Relaxed structures: P63mc AlN(10-10) on Imma SiB3(110)

6 cells of AlN(10-10) on 2 of SiB3(110), with [1-210] along [001]; the film is strained by +1.0% and −0.1% in the plane and −0.2% along its normal. The learned potential PET-MAD placed the film on the substrate, for up to three pairs of terminations. DFT then relaxed up to 6 Å on each side of the interface, with the rest of the substrate held and the rest of the film rigid, and the same atoms of each slab alone.

The interface (84 Al, 168 B, 84 N and 56 Si atoms), relaxed in r2SCAN+rVV10:
392
Lattice="6.1996 0 0 0 15.0688 0 0 0 56" pbc="T T F"
B 3.101 1.928 7.051
B 0.001 9.463 7.051
B 2.316 0.528 7.285
B 3.935 0.555 7.279
B 0.835 8.089 7.279
B 5.415 8.062 7.285
Si 0.012 3.077 7.617
Si 3.112 10.611 7.617
B 1.642 1.995 7.914
B 4.574 2.044 7.883
B 4.741 9.529 7.914
B 1.474 9.578 7.883
B 3.12 2.974 8.424
B 0.041 7.028 8.4
B 0.021 10.509 8.424
B 3.14 14.563 8.4
Si 2.719 4.936 8.495
Si 5.818 12.47 8.495
Si 0.414 5.079 8.586
Si 3.514 12.613 8.586
B 1.708 0.424 8.896
B 4.592 0.47 8.865
B 1.492 8.004 8.865
B 4.807 7.958 8.896
Si 3.153 7.031 9.338
Si 0.053 14.565 9.338
B 2.152 1.993 9.644
B 4.097 2.023 9.616
B 5.251 9.528 9.644
B 0.997 9.558 9.616
B 3.149 0.516 9.927
B 0.049 8.051 9.927
B 0.035 4.181 10.396
B 3.135 11.715 10.396
B 0.981 2.669 10.728
B 5.246 2.708 10.702
B 2.147 10.243 10.702
B 4.081 10.204 10.728
Si 3.107 5.145 10.914
Si 0.007 12.679 10.914
B 4.816 4.279 11.415
B 1.716 11.814 11.415
B 1.422 4.216 11.472
B 4.522 11.75 11.472
Si 0.409 7.19 11.765
Si 3.509 14.724 11.765
B 6.187 1.797 11.938
B 0.021 5.193 11.919
B 3.087 9.331 11.938
B 3.121 12.727 11.919
Si 2.724 7.328 12.046
Si 5.824 14.863 12.046
B 1.388 2.717 12.445
B 4.781 2.771 12.409
B 1.681 10.306 12.409
B 4.488 10.252 12.445
Si 3.084 1.88 13.002
Si 6.184 9.415 13.002
B 5.237 4.322 13.134
B 2.137 11.857 13.134
B 0.963 4.289 13.156
B 4.062 11.823 13.156
B 6.184 2.831 13.482
B 3.084 10.366 13.482
B 3.084 6.473 13.848
B 6.184 14.008 13.848
B 2.137 4.982 14.196
B 4.062 5.015 14.174
B 0.963 12.55 14.174
B 5.237 12.517 14.196
Si 6.184 7.424 14.328
Si 3.084 14.958 14.328
B 1.681 6.533 14.921
B 4.488 6.587 14.885
B 1.388 14.121 14.885
B 4.781 14.067 14.921
Si 5.806 1.958 15.276
Si 2.706 9.492 15.276
B 3.116 4.119 15.416
B 3.084 7.5 15.39
B 0.016 11.654 15.416
B 6.184 15.034 15.39
Si 3.494 2.127 15.53
Si 0.394 9.661 15.53
B 1.712 5.032 15.921
B 4.519 5.086 15.885
B 1.419 12.621 15.885
B 4.812 12.566 15.921
Si 0.016 4.195 16.478
Si 3.116 11.73 16.478
B 2.137 6.604 16.632
B 4.062 6.637 16.61
B 5.237 14.138 16.632
B 0.963 14.171 16.61
B 3.116 5.146 16.958
B 0.016 12.68 16.958
B 3.116 1.254 17.324
B 0.016 8.788 17.324
B 0.963 7.297 17.672
B 5.237 7.33 17.65
B 4.062 14.831 17.672
B 2.137 14.865 17.65
Si 0.016 2.204 17.804
Si 3.116 9.739 17.804
B 4.519 1.313 18.397
B 1.712 1.367 18.361
B 1.419 8.848 18.397
B 4.812 8.902 18.361
Si 3.494 4.273 18.752
Si 0.394 11.807 18.752
B 3.116 2.28 18.866
B 6.184 6.434 18.892
B 0.016 9.815 18.866
B 3.084 13.968 18.892
Si 5.806 4.441 19.006
Si 2.706 11.976 19.006
B 1.388 7.347 19.397
B 4.781 7.401 19.361
B 1.681 14.935 19.361
B 4.488 14.881 19.397
Si 3.084 6.51 19.954
Si 6.184 14.044 19.954
B 2.137 1.417 20.086
B 4.062 1.384 20.108
B 0.963 8.919 20.108
B 5.237 8.952 20.086
B 6.184 7.461 20.434
B 3.084 14.995 20.434
B 6.184 3.568 20.8
B 3.084 11.103 20.8
B 0.963 2.111 21.126
B 5.237 2.077 21.148
B 2.137 9.612 21.148
B 4.062 9.645 21.126
Si 3.084 4.519 21.28
Si 6.184 12.053 21.28
B 1.388 3.682 21.837
B 4.488 11.217 21.837
B 4.781 3.628 21.873
B 1.681 11.162 21.873
Si 5.806 6.588 22.228
Si 2.706 14.122 22.228
B 6.184 4.595 22.342
B 3.084 12.13 22.342
B 0.016 1.214 22.368
B 3.116 8.749 22.368
Si 3.494 6.756 22.482
Si 0.394 14.291 22.482
B 1.419 2.182 22.837
B 4.519 9.716 22.837
B 4.812 2.127 22.873
B 1.712 9.662 22.873
Si 3.116 1.29 23.43
Si 0.016 8.825 23.43
B 0.963 3.732 23.561
B 5.237 3.699 23.584
B 2.137 11.233 23.584
B 4.062 11.267 23.561
B 0.016 2.241 23.91
B 3.116 9.776 23.91
B 3.116 5.883 24.276
B 0.016 13.418 24.276
B 2.137 4.425 24.602
B 4.062 4.392 24.624
B 0.963 11.926 24.624
B 5.237 11.96 24.602
Si 0.016 6.834 24.756
Si 3.116 14.368 24.756
B 1.712 5.997 25.313
B 1.433 13.466 25.324
B 4.812 13.531 25.313
B 4.506 5.944 25.381
Si 0.382 1.361 25.676
Si 3.478 8.894 25.735
B 3.052 3.542 25.815
B 0.046 14.451 25.786
Si 2.69 1.554 25.902
B 3.093 6.907 25.861
B 0.006 11.054 25.861
Si 5.795 9.064 26.049
B 1.613 4.495 26.288
B 1.421 11.975 26.342
B 4.828 12.037 26.33
B 4.461 4.419 26.36
Si 6.155 3.483 26.798
Si 3.124 11.149 26.914
B 1.026 13.555 27.029
B 5.322 13.593 27.013
B 2.068 6.04 27.086
B 4.015 5.983 27.091
B 3.001 4.502 27.34
B 0.038 12.089 27.4
B 3.181 0.702 27.653
B 6.062 8.208 27.911
B 2.282 14.263 28.008
B 4.191 14.337 27.997
B 5.129 6.677 28.207
B 0.856 6.724 28.251
Si 2.929 9.231 28.399
Si 0.075 1.859 28.518
B 1.76 0.734 28.73
B 4.598 0.858 28.687
B 4.591 8.268 28.914
B 1.232 8.348 29.03
Si 2.715 3.683 29.12
B 3.139 1.722 29.181
B 3.297 13.401 29.218
Si 5.931 11.304 29.306
B 5.988 9.258 29.425
B 6.05 5.778 29.544
Si 3.568 11.418 29.489
B 1.895 14.273 29.689
B 4.723 14.418 29.668
B 4.557 6.772 29.876
Si 0.522 3.78 30.018
B 1.225 6.848 30.018
Si 2.906 5.726 30.11
B 4.073 0.864 30.315
B 2.276 0.754 30.397
Si 0.261 13.54 30.384
B 4.931 8.353 30.642
B 0.599 8.392 30.731
B 3.375 14.356 30.738
B 5.875 6.872 30.998
N 4.184 8.91 31.913
Al 3.891 10.822 31.934
N 0.916 3.859 31.997
N 1.028 9.028 32.04
Al 0.811 10.922 31.994
Al 0.993 0.799 32.11
Al 1.274 5.685 32.062
Al 4.017 5.602 32.2
N 0.644 13.881 32.151
N 3.747 14.007 32.204
Al 4.036 0.908 32.325
N 4.06 3.838 32.413
N 5.739 6.482 32.611
Al 2.589 8.334 32.883
N 2.362 11.424 32.936
N 5.42 11.411 32.929
Al 2.475 3.238 32.997
Al 5.623 3.25 33.005
Al 5.673 8.396 32.968
Al 2.253 13.323 33.013
Al 5.31 13.332 33.01
N 5.671 1.371 33.103
N 2.579 6.476 33.123
N 2.451 1.39 33.188
N 2.502 8.931 34.717
Al 2.421 10.827 34.746
Al 5.509 10.827 34.746
Al 5.577 0.745 34.842
N 2.436 3.904 34.828
N 5.619 3.902 34.826
Al 2.497 5.785 34.838
Al 5.618 5.755 34.831
N 5.583 8.904 34.755
N 2.372 13.894 34.824
N 5.474 13.899 34.813
Al 2.443 0.741 34.88
N 0.902 1.36 35.744
N 4.02 1.366 35.716
Al 0.93 3.259 35.712
Al 4.016 3.279 35.662
N 0.932 6.429 35.682
N 4.071 6.408 35.677
Al 0.95 8.332 35.661
Al 4.026 8.319 35.666
N 0.863 11.39 35.668
N 3.968 11.399 35.676
Al 0.835 13.301 35.7
Al 3.938 13.308 35.702
Al 0.904 0.76 37.481
Al 4.004 0.76 37.481
N 0.903 3.876 37.483
N 4.003 3.876 37.483
Al 0.904 5.782 37.481
Al 4.004 5.782 37.481
N 0.903 8.899 37.483
N 4.003 8.899 37.483
Al 0.904 10.805 37.481
Al 4.004 10.805 37.481
N 0.903 13.922 37.483
N 4.003 13.922 37.483
N 2.454 1.364 38.374
N 5.554 1.364 38.374
Al 2.453 3.271 38.376
Al 5.553 3.271 38.376
N 2.454 6.387 38.374
N 5.554 6.387 38.374
Al 2.453 8.294 38.376
Al 5.553 8.294 38.376
N 2.454 11.41 38.374
N 5.554 11.41 38.374
Al 2.453 13.317 38.376
Al 5.553 13.317 38.376
Al 2.454 0.76 40.162
Al 5.554 0.76 40.162
N 2.453 3.876 40.163
N 5.553 3.876 40.163
Al 2.454 5.782 40.162
Al 5.554 5.782 40.162
N 2.453 8.899 40.163
N 5.553 8.899 40.163
Al 2.454 10.805 40.162
Al 5.554 10.805 40.162
N 2.453 13.922 40.163
N 5.553 13.922 40.163
N 0.904 1.364 41.055
N 4.004 1.364 41.055
Al 0.903 3.271 41.056
Al 4.003 3.271 41.056
N 0.904 6.387 41.055
N 4.004 6.387 41.055
Al 0.903 8.294 41.056
Al 4.003 8.294 41.056
N 0.904 11.41 41.055
N 4.004 11.41 41.055
Al 0.903 13.317 41.056
Al 4.003 13.317 41.056
Al 0.904 0.76 42.843
Al 4.004 0.76 42.843
N 0.903 3.876 42.844
N 4.003 3.876 42.844
Al 0.904 5.782 42.843
Al 4.004 5.782 42.843
N 0.903 8.899 42.844
N 4.003 8.899 42.844
Al 0.904 10.805 42.843
Al 4.004 10.805 42.843
N 0.903 13.922 42.844
N 4.003 13.922 42.844
N 2.454 1.364 43.736
N 5.554 1.364 43.736
Al 2.453 3.271 43.737
Al 5.553 3.271 43.737
N 2.454 6.387 43.736
N 5.554 6.387 43.736
Al 2.453 8.294 43.737
Al 5.553 8.294 43.737
N 2.454 11.41 43.736
N 5.554 11.41 43.736
Al 2.453 13.317 43.737
Al 5.553 13.317 43.737
Al 2.453 0.773 45.53
Al 5.553 0.773 45.53
N 2.453 3.884 45.529
N 5.552 3.884 45.529
Al 2.453 5.796 45.53
Al 5.553 5.796 45.53
N 2.453 8.906 45.529
N 5.552 8.906 45.529
Al 2.453 10.819 45.53
Al 5.553 10.819 45.53
N 2.453 13.929 45.529
N 5.552 13.929 45.529
N 0.903 1.365 46.407
N 4.003 1.365 46.407
Al 0.903 3.258 46.374
Al 4.003 3.258 46.374
N 0.903 6.388 46.407
N 4.003 6.388 46.407
Al 0.903 8.281 46.374
Al 4.003 8.281 46.374
N 0.903 11.411 46.407
N 4.003 11.411 46.407
Al 0.903 13.304 46.374
Al 4.003 13.304 46.374
N 0.903 3.904 48.222
N 4.003 3.904 48.222
N 0.903 8.927 48.222
N 4.003 8.927 48.222
N 0.903 13.95 48.222
N 4.003 13.95 48.222
Al 0.903 0.79 48.278
Al 4.003 0.79 48.278
Al 0.903 5.814 48.278
Al 4.003 5.814 48.278
Al 0.903 10.836 48.278
Al 4.003 10.836 48.278
Al 2.452 3.145 48.844
Al 5.552 3.145 48.844
Al 2.452 8.168 48.844
Al 5.552 8.168 48.844
Al 2.452 13.19 48.844
Al 5.552 13.19 48.844
N 2.452 1.394 49.034
N 5.552 1.394 49.034
N 2.452 6.417 49.034
N 5.552 6.417 49.034
N 2.452 11.44 49.034
N 5.552 11.44 49.034

The strained slab of P63mc AlN(10-10) alone (84 Al and 84 N atoms), relaxed in r2SCAN+rVV10:
168
Lattice="6.1996 0 0 0 15.0688 0 0 0 30.24" pbc="T T F"
N 0.922 3.947 6.686
N 4.022 3.947 6.686
N 0.922 8.97 6.686
N 4.022 8.97 6.686
N 0.922 13.993 6.686
N 4.022 13.993 6.685
Al 0.922 0.675 6.879
Al 4.022 0.675 6.88
Al 0.922 5.698 6.88
Al 4.022 5.698 6.88
Al 0.922 10.721 6.88
Al 4.022 10.721 6.879
Al 2.472 3.346 7.44
Al 5.572 3.346 7.44
Al 2.472 8.369 7.44
Al 5.572 8.369 7.44
Al 2.472 13.392 7.44
Al 5.572 13.392 7.44
N 2.472 1.436 7.508
N 5.572 1.436 7.508
N 2.472 6.459 7.508
N 5.572 6.459 7.508
N 2.472 11.482 7.508
N 5.572 11.482 7.508
Al 2.472 0.79 9.346
Al 5.572 0.79 9.346
N 2.472 3.919 9.315
N 5.572 3.919 9.315
Al 2.472 5.813 9.346
Al 5.572 5.813 9.346
N 2.472 8.943 9.315
N 5.572 8.942 9.315
Al 2.472 10.836 9.346
Al 5.572 10.836 9.346
N 2.472 13.965 9.315
N 5.572 13.965 9.315
N 0.922 1.412 10.2
N 4.022 1.412 10.2
Al 0.922 3.326 10.191
Al 4.022 3.326 10.191
N 0.922 6.435 10.2
N 4.022 6.435 10.2
Al 0.922 8.349 10.191
Al 4.022 8.349 10.191
N 0.922 11.458 10.2
N 4.022 11.458 10.2
Al 0.922 13.372 10.191
Al 4.022 13.372 10.191
Al 0.923 0.802 11.993
Al 4.023 0.802 11.993
N 0.922 3.918 11.994
N 4.022 3.918 11.994
Al 0.923 5.825 11.993
Al 4.023 5.825 11.993
N 0.922 8.941 11.994
N 4.022 8.941 11.994
Al 0.923 10.848 11.993
Al 4.023 10.848 11.993
N 0.922 13.964 11.994
N 4.022 13.964 11.994
N 2.473 1.407 12.886
N 5.573 1.407 12.886
Al 2.472 3.314 12.887
Al 5.572 3.314 12.887
N 2.473 6.43 12.886
N 5.573 6.43 12.886
Al 2.472 8.337 12.887
Al 5.572 8.337 12.887
N 2.473 11.453 12.886
N 5.573 11.453 12.886
Al 2.472 13.36 12.887
Al 5.572 13.36 12.887
Al 2.473 0.802 14.673
Al 5.573 0.802 14.673
N 2.472 3.918 14.675
N 5.572 3.918 14.675
Al 2.473 5.825 14.673
Al 5.573 5.825 14.673
N 2.472 8.941 14.675
N 5.572 8.941 14.675
Al 2.473 10.848 14.673
Al 5.573 10.848 14.673
N 2.472 13.964 14.675
N 5.572 13.964 14.675
N 0.923 1.407 15.566
N 4.023 1.407 15.566
Al 0.922 3.314 15.568
Al 4.022 3.314 15.568
N 0.923 6.43 15.566
N 4.023 6.43 15.566
Al 0.922 8.337 15.568
Al 4.022 8.337 15.568
N 0.923 11.453 15.566
N 4.023 11.453 15.566
Al 0.922 13.36 15.568
Al 4.022 13.36 15.568
Al 0.923 0.802 17.354
Al 4.023 0.802 17.354
N 0.922 3.918 17.355
N 4.022 3.918 17.355
Al 0.923 5.825 17.354
Al 4.023 5.825 17.354
N 0.922 8.941 17.355
N 4.022 8.941 17.355
Al 0.923 10.848 17.354
Al 4.023 10.848 17.354
N 0.922 13.964 17.355
N 4.022 13.964 17.355
N 2.473 1.407 18.247
N 5.573 1.407 18.247
Al 2.472 3.314 18.248
Al 5.572 3.314 18.248
N 2.473 6.43 18.247
N 5.573 6.43 18.247
Al 2.472 8.337 18.248
Al 5.572 8.337 18.248
N 2.473 11.453 18.247
N 5.573 11.453 18.247
Al 2.472 13.36 18.248
Al 5.572 13.36 18.248
Al 2.472 0.815 20.041
Al 5.572 0.815 20.041
N 2.472 3.926 20.04
N 5.572 3.926 20.04
Al 2.472 5.838 20.041
Al 5.572 5.838 20.041
N 2.472 8.949 20.04
N 5.572 8.949 20.04
Al 2.472 10.861 20.041
Al 5.572 10.861 20.041
N 2.472 13.972 20.04
N 5.572 13.972 20.04
N 0.922 1.408 20.919
N 4.022 1.408 20.919
Al 0.922 3.3 20.885
Al 4.022 3.3 20.885
N 0.922 6.431 20.919
N 4.022 6.431 20.919
Al 0.922 8.323 20.885
Al 4.022 8.323 20.885
N 0.922 11.454 20.919
N 4.022 11.454 20.919
Al 0.922 13.346 20.885
Al 4.022 13.346 20.885
N 0.922 3.947 22.733
N 4.022 3.947 22.733
N 0.922 8.97 22.733
N 4.022 8.97 22.733
N 0.922 13.993 22.733
N 4.022 13.993 22.733
Al 0.922 0.833 22.79
Al 4.022 0.833 22.79
Al 0.922 5.856 22.79
Al 4.022 5.856 22.79
Al 0.922 10.879 22.79
Al 4.022 10.879 22.79
Al 2.471 3.187 23.355
Al 5.571 3.187 23.355
Al 2.471 8.21 23.355
Al 5.571 8.21 23.355
Al 2.471 13.233 23.355
Al 5.571 13.233 23.355
N 2.471 1.436 23.546
N 5.571 1.436 23.546
N 2.471 6.459 23.546
N 5.571 6.459 23.546
N 2.471 11.482 23.546
N 5.571 11.482 23.546
